Relaxed point defects in Cd2AlSbSe2 (P3m1)

Each is one defect in a periodic cell, named by the atoms that it adds and removes. Nearby atoms may have rearranged, and its site needn't be the most stable one. Unless it was free, the lattice is the bulk crystal's, which may come from another functional.

One Se vacancy (Al12Cd24Sb12Se23), relaxed in r2SCAN+rVV10:
71
Lattice="0 0 10.5814 12.9721 7.4895 0 -12.9721 7.4895 0" pbc="T T T"
Cd 6.437 3.754 0.048
Cd -8.651 7.491 0.019
Cd -4.323 7.541 0.042
Cd 6.442 11.207 0.042
Cd 2.129 11.272 0.048
Cd 4.283 7.421 0.051
Cd -2.124 11.304 0.051
Cd 0.087 0.364 0.198
Cd 1.89 3.488 0.198
Se 4.27 2.489 1.028
Se 2.12 6.1 1.002
Se -6.479 6.237 0.984
Se -10.83 6.291 1.028
Se -2.145 6.273 1.037
Se 6.503 6.255 1.015
Se 10.912 6.348 1.002
Se -4.318 10.04 0.998
Se -0.003 9.965 1.015
Se 4.28 9.953 0.998
Se 8.629 9.956 1.037
Cd 0.215 2.372 2.57
Cd -6.487 6.242 3.584
Cd 2.092 6.21 3.614
Cd 6.451 6.204 3.625
Cd -10.793 6.288 3.641
Cd 10.802 6.317 3.614
Cd -8.68 9.948 3.641
Cd -4.302 9.976 3.595
Cd 0.014 10.035 3.625
Cd 4.344 9.972 3.595
Cd -4.222 2.445 3.665
Cd -2.066 6.179 3.665
Se -1.94 1.344 4.408
Se 0.028 4.753 4.408
Se 2.059 1.308 4.475
Se -4.316 4.988 4.503
Se -6.474 8.738 4.527
Se -2.138 8.717 4.519
Se 2.168 8.725 4.518
Se 6.516 8.728 4.519
Se -4.31 12.483 4.518
Se 4.33 12.472 4.527
Se 4.281 4.973 4.576
Se -0.004 12.53 4.576
Al -2.102 1.239 6.86
Al 2.129 1.267 6.922
Al 0.038 4.946 6.86
Al -4.336 5 6.942
Al -8.645 4.996 6.976
Al 4.292 4.972 7.034
Al -6.487 8.733 6.976
Al -2.15 8.738 6.967
Al 2.163 8.737 6.967
Al 6.491 8.727 6.967
Al -4.323 12.482 6.967
Al 0.002 12.521 7.034
Sb -2.146 3.736 7.743
Sb 0.007 7.444 7.776
Sb -8.673 7.504 7.804
Sb -4.316 7.489 7.833
Sb 4.323 7.487 7.844
Sb 8.691 7.507 7.776
Sb -6.487 11.232 7.841
Sb -2.16 11.236 7.844
Sb 2.164 11.236 7.841
Sb 6.49 11.228 7.833
Sb 0.008 0.056 7.942
Sb 2.118 3.71 7.942
Cd -2.539 3.963 10.449
Cd 0.046 7.464 10.572
Cd 8.694 7.462 10.572
